Relaxed structures from a DFT study of Ga on As's site near the interface of pseudomorphic Al0.25Ga0.75As on GaAs(001)

They can include metastable forms and reference structures, such as a clean host or a free molecule. Learned potentials proposed many of the starting structures, and made any amorphous part.

A periodic cell (Al24As191Ga169, charge -2), relaxed in HSE06:
384
Lattice="11.3359 11.3359 0 -11.3359 11.3359 0 0 0 34.0223" pbc="T T T"
As 1.415 1.416 0.689
As -1.416 4.253 0.691
As 4.251 4.252 0.692
As -4.253 7.084 0.697
As 1.415 7.084 0.694
As 7.083 7.085 0.698
As -7.084 9.921 0.692
As -1.417 9.92 0.698
As 4.252 9.921 0.7
As 9.92 9.921 0.692
As -4.253 12.752 0.694
As 1.415 12.752 0.711
As 7.084 12.753 0.694
As -1.416 15.589 0.7
As 4.252 15.589 0.699
As 1.416 18.421 0.694
Ga 0 2.834 2.107
Ga -2.833 5.667 2.11
Ga 2.834 5.668 2.11
Ga -5.67 8.504 2.11
Ga 0 8.501 2.112
Ga 5.668 8.502 2.115
Ga -8.503 11.337 2.107
Ga -2.836 11.337 2.112
Ga 2.836 11.334 2.12
Ga 8.502 11.336 2.11
Ga -5.669 14.171 2.11
Ga -0.003 14.173 2.12
Ga 5.669 14.17 2.113
Ga -2.835 17.005 2.115
Ga 2.833 17.006 2.113
Ga -0.001 19.839 2.11
As -1.416 1.417 3.529
As -4.251 4.252 3.532
As 1.416 4.251 3.529
As -7.085 7.086 3.532
As -1.417 7.084 3.531
As 4.25 7.083 3.532
As -9.92 9.921 3.529
As -4.253 9.92 3.531
As 1.415 9.918 3.535
As 7.085 9.921 3.532
As -7.086 12.753 3.529
As -1.419 12.753 3.535
As 4.253 12.753 3.535
As -4.254 15.588 3.532
As 1.416 15.59 3.535
As -1.416 18.422 3.532
Ga 0 0.001 4.947
Ga -2.832 2.834 4.946
Ga 2.833 2.834 4.946
Ga -5.668 5.669 4.947
Ga 0 5.667 4.947
Ga 5.667 5.668 4.949
Ga -8.503 8.505 4.946
Ga -2.835 8.502 4.946
Ga 2.834 8.5 4.949
Ga 8.502 8.503 4.948
Ga -5.67 11.337 4.947
Ga -0.001 11.336 4.949
Ga 5.67 11.336 4.95
Ga -2.837 14.171 4.949
Ga 2.834 14.171 4.948
Ga -0.001 17.007 4.95
As 1.417 1.418 6.366
As -1.417 4.25 6.365
As 4.249 4.25 6.366
As -4.251 7.086 6.366
As 1.417 7.082 6.366
As 7.085 7.086 6.366
As -7.087 9.921 6.365
As -1.419 9.918 6.366
As 4.252 9.918 6.366
As 9.919 9.92 6.366
As -4.254 12.754 6.366
As 1.417 12.754 6.366
As 7.087 12.754 6.366
As -1.419 15.588 6.366
As 4.251 15.589 6.366
As 1.416 18.424 6.365
Ga 0 2.834 7.785
Ga -2.834 5.668 7.783
Ga 2.833 5.667 7.785
Ga -5.669 8.503 7.783
Ga -0.001 8.5 7.782
Ga 5.668 8.502 7.785
Ga -8.503 11.337 7.785
Ga -2.837 11.336 7.782
Ga 2.834 11.336 7.782
Ga 8.503 11.337 7.785
Ga -5.67 14.17 7.785
Ga -0.001 14.171 7.782
Ga 5.67 14.171 7.782
Ga -2.835 17.005 7.785
Ga 2.834 17.007 7.782
Ga 0 19.84 7.785
As -1.416 1.417 9.202
As -4.25 4.251 9.199
As 1.417 4.25 9.202
As -7.086 7.087 9.199
As -1.417 7.084 9.199
As 4.25 7.084 9.2
As -9.92 9.921 9.203
As -4.253 9.92 9.199
As 1.417 9.917 9.196
As 7.086 9.919 9.2
As -7.087 12.753 9.202
As -1.42 12.754 9.196
As 4.253 12.753 9.196
As -4.253 15.587 9.2
As 1.416 15.59 9.196
As -1.417 18.423 9.2
Ga 0 0.001 10.625
Ga -2.834 2.835 10.622
Ga 2.833 2.833 10.625
Ga -5.668 5.669 10.617
Ga -0.001 5.668 10.622
Ga 5.666 5.667 10.621
Ga -8.502 8.503 10.622
Ga -2.835 8.502 10.617
Ga 2.832 8.501 10.619
Ga 8.503 8.504 10.621
Ga -5.669 11.336 10.622
Ga -0.003 11.334 10.612
Ga 5.669 11.337 10.619
Ga -2.836 14.169 10.619
Ga 2.836 14.173 10.612
Ga 0 17.006 10.619
As 1.416 1.417 12.04
As -1.417 4.251 12.037
As 4.25 4.251 12.038
As -4.252 7.085 12.031
As 1.417 7.085 12.036
As 7.084 7.085 12.033
As -7.086 9.92 12.037
As -1.418 9.919 12.03
As 4.251 9.919 12.031
As 9.918 9.919 12.038
As -4.252 12.754 12.036
As 1.416 12.753 12.018
As 7.085 12.753 12.036
As -1.418 15.587 12.031
As 4.251 15.588 12.03
As 1.416 18.422 12.036
Ga 2.829 11.34 13.443
Ga 0.003 14.166 13.443
Ga -0.001 2.835 13.464
Ga -2.836 5.67 13.455
Ga 2.832 5.667 13.461
Ga -5.667 8.501 13.455
Ga -0.003 8.503 13.454
Ga 5.667 8.502 13.454
Ga -8.502 11.336 13.464
Ga -2.834 11.334 13.454
Ga 8.502 11.338 13.461
Ga -5.67 14.169 13.461
Ga 5.667 14.172 13.454
Ga -2.835 17.004 13.454
Ga 2.836 17.004 13.454
Ga 0.001 19.839 13.461
As -1.417 1.416 14.876
As -4.252 4.252 14.868
As 1.417 4.25 14.876
As -7.085 7.085 14.868
As -1.419 7.086 14.867
As 4.252 7.087 14.869
As -9.92 9.92 14.876
As -4.251 9.918 14.867
As 1.416 9.927 14.859
As 7.082 9.917 14.869
As -7.086 12.754 14.876
As -1.41 12.752 14.859
As 4.242 12.754 14.859
As -4.249 15.589 14.869
As 1.418 15.579 14.859
As -1.419 18.419 14.869
Ga 0.002 0.003 16.307
Ga -2.834 2.839 16.295
Ga 2.831 2.832 16.308
Ga -5.668 5.669 16.292
Ga -0.005 5.669 16.295
Ga 5.666 5.666 16.296
Ga -8.498 8.502 16.296
Ga -2.835 8.501 16.293
Ga 2.831 8.512 16.282
Ga 8.502 8.503 16.296
Ga -5.668 11.332 16.295
Ga 0.001 11.337 16.289
Ga 5.656 11.338 16.28
Ga -2.825 14.168 16.282
Ga 2.833 14.17 16.291
Ga 0.001 16.993 16.28
As 1.416 1.417 17.721
As -1.414 4.249 17.709
As 4.254 4.255 17.709
As -4.252 7.085 17.706
As 1.416 7.1 17.688
As 7.084 7.084 17.707
As -7.088 9.923 17.709
As -1.415 9.921 17.702
As 4.25 9.92 17.702
As 9.915 9.916 17.708
As -4.237 12.753 17.688
As 1.416 12.753 17.706
As 7.067 12.753 17.686
As -1.417 15.586 17.702
As 4.25 15.587 17.704
As 1.417 18.403 17.686
Ga -2.833 5.666 19.128
Ga 2.815 5.675 19.118
Ga -5.67 8.504 19.128
Ga -0.002 8.5 19.124
Ga 5.665 8.503 19.134
Ga -2.837 11.335 19.124
Ga 2.835 11.335 19.129
Ga 8.486 11.351 19.113
Ga -5.662 14.152 19.118
Ga -0.002 14.171 19.129
Ga 5.671 14.172 19.125
Ga -2.834 17.002 19.134
Ga 2.836 17.008 19.125
Ga 0.014 19.823 19.113
Ga 0.004 2.841 19.157
Ga -8.496 11.341 19.157
As -4.248 4.247 20.545
As 1.442 4.264 20.536
As -7.089 7.088 20.544
As -1.412 7.082 20.543
As 4.251 7.079 20.539
As -4.254 9.925 20.543
As 1.417 9.917 20.544
As 7.086 9.918 20.54
As 9.9 12.733 20.522
As -7.073 12.779 20.536
As -1.419 12.753 20.544
As 4.255 12.751 20.544
As -4.257 15.588 20.539
As 1.414 15.592 20.544
As -1.418 18.423 20.54
As 1.396 21.237 20.522
Al 0.01 0.011 21.966
Ga -2.803 2.839 21.966
Ga 2.776 2.777 22.026
Al -0.001 5.643 21.955
Al -5.665 5.671 21.951
Al 5.665 5.665 21.973
Ga -8.498 8.534 21.965
Ga -2.838 8.499 21.954
Ga 2.833 8.49 21.967
Ga 8.495 8.496 21.98
Al -5.694 11.336 21.955
Al -0.003 11.334 21.959
Al 5.679 11.337 21.964
Ga -2.847 14.17 21.967
Ga 2.837 14.173 21.962
Al 0 17.016 21.964
Ga 1.385 1.386 23.35
As -1.413 4.26 23.399
As 4.26 4.261 23.358
As -4.255 7.082 23.373
As 1.415 7.069 23.376
As 7.077 7.078 23.377
As -7.077 9.924 23.399
As -1.417 9.919 23.375
As 4.256 9.919 23.374
As 9.907 9.909 23.358
As -4.268 12.752 23.376
As 1.414 12.751 23.375
As 7.096 12.751 23.375
As -1.418 15.593 23.374
As 4.256 15.593 23.375
As 1.415 18.432 23.375
Ga 0.067 2.779 24.742
Ga -8.558 11.404 24.742
Ga 2.837 5.64 24.799
Ga -2.833 5.666 24.773
Ga -5.671 8.504 24.773
Ga 0 8.49 24.788
Ga 5.672 8.5 24.802
Ga -2.846 11.337 24.788
Ga 2.837 11.333 24.794
Ga 8.534 11.344 24.8
Ga -5.697 14.174 24.799
Ga -0.003 14.174 24.794
Ga 5.681 14.171 24.789
Ga -2.837 17.008 24.802
Ga 2.835 17.017 24.789
Ga 0.006 19.871 24.8
As -1.419 1.443 26.229
As -4.249 4.256 26.217
As 1.395 4.269 26.231
As -7.081 7.088 26.217
As -1.417 7.079 26.215
As 4.25 7.082 26.215
As -9.894 9.918 26.229
As -4.258 9.92 26.215
As 1.413 9.919 26.213
As 7.087 9.928 26.213
As -7.068 12.732 26.231
As -1.418 12.75 26.213
As 4.256 12.752 26.213
As -4.255 15.586 26.215
As 1.416 15.593 26.213
As -1.408 18.424 26.212
Ga 2.838 2.84 27.598
Al 0.012 5.678 27.637
Al 5.668 5.669 27.628
Ga -2.833 8.504 27.618
Ga 2.835 8.499 27.628
Ga 8.504 8.505 27.624
Al -5.659 11.35 27.637
Al -0.001 11.336 27.626
Al 5.67 11.335 27.63
Al 11.333 11.334 27.604
Ga -2.838 14.172 27.628
Ga 2.835 14.172 27.623
Ga 8.493 14.152 27.633
Al -0.002 17.007 27.63
Al 5.666 17.003 27.621
Ga 2.815 19.83 27.633
As 1.416 1.418 29.031
As -1.42 4.255 29.042
As 4.252 4.253 29.046
As -4.253 7.084 29.044
As 7.084 7.085 29.047
As -7.082 9.917 29.042
As -1.415 9.922 29.049
As 4.251 9.923 29.049
As 9.923 9.924 29.046
As 1.415 12.752 29.046
As -1.414 15.588 29.049
As 4.252 15.589 29.049
As 1.413 7.098 29.063
As -4.238 12.75 29.063
As 7.067 12.752 29.063
As 1.415 18.403 29.063
Ga 0.003 2.833 30.446
Ga -8.504 11.34 30.445
Ga -2.832 5.667 30.457
Ga 2.838 5.669 30.458
Ga -5.67 8.505 30.457
Ga 0.001 8.512 30.472
Ga 5.668 8.502 30.462
Ga -2.824 11.338 30.472
Ga 2.833 11.338 30.464
Ga 8.5 11.333 30.459
Ga -5.668 14.175 30.458
Ga 0.001 14.17 30.464
Ga 5.658 14.168 30.472
Ga -2.834 17.005 30.462
Ga 2.831 16.995 30.472
Ga -0.004 19.837 30.459
As -1.414 1.416 31.88
As -4.256 4.256 31.887
As 1.413 4.254 31.881
As -7.081 7.081 31.887
As -1.417 7.085 31.887
As 4.254 7.085 31.889
As -9.921 9.923 31.88
As -4.252 9.92 31.887
As 1.415 9.93 31.896
As 7.081 9.922 31.889
As -7.083 12.75 31.881
As -1.407 12.752 31.896
As 4.246 12.751 31.897
As -4.252 15.591 31.889
As 1.413 15.583 31.897
As -1.415 18.418 31.889
Al -0.001 0 33.292
Ga -2.833 2.833 33.29
Ga 2.834 2.835 33.288
Al -5.669 5.668 33.301
Al 0.001 5.668 33.294
Al 5.669 5.67 33.3
Ga -8.504 8.504 33.29
Ga -2.835 8.502 33.297
Ga 2.836 8.503 33.298
Ga 8.5 8.501 33.296
Al -5.669 11.338 33.294
Al 0.003 11.34 33.312
Al 5.667 11.335 33.302
Ga -2.834 14.173 33.298
Ga 2.83 14.167 33.308
Al -0.002 17.004 33.302
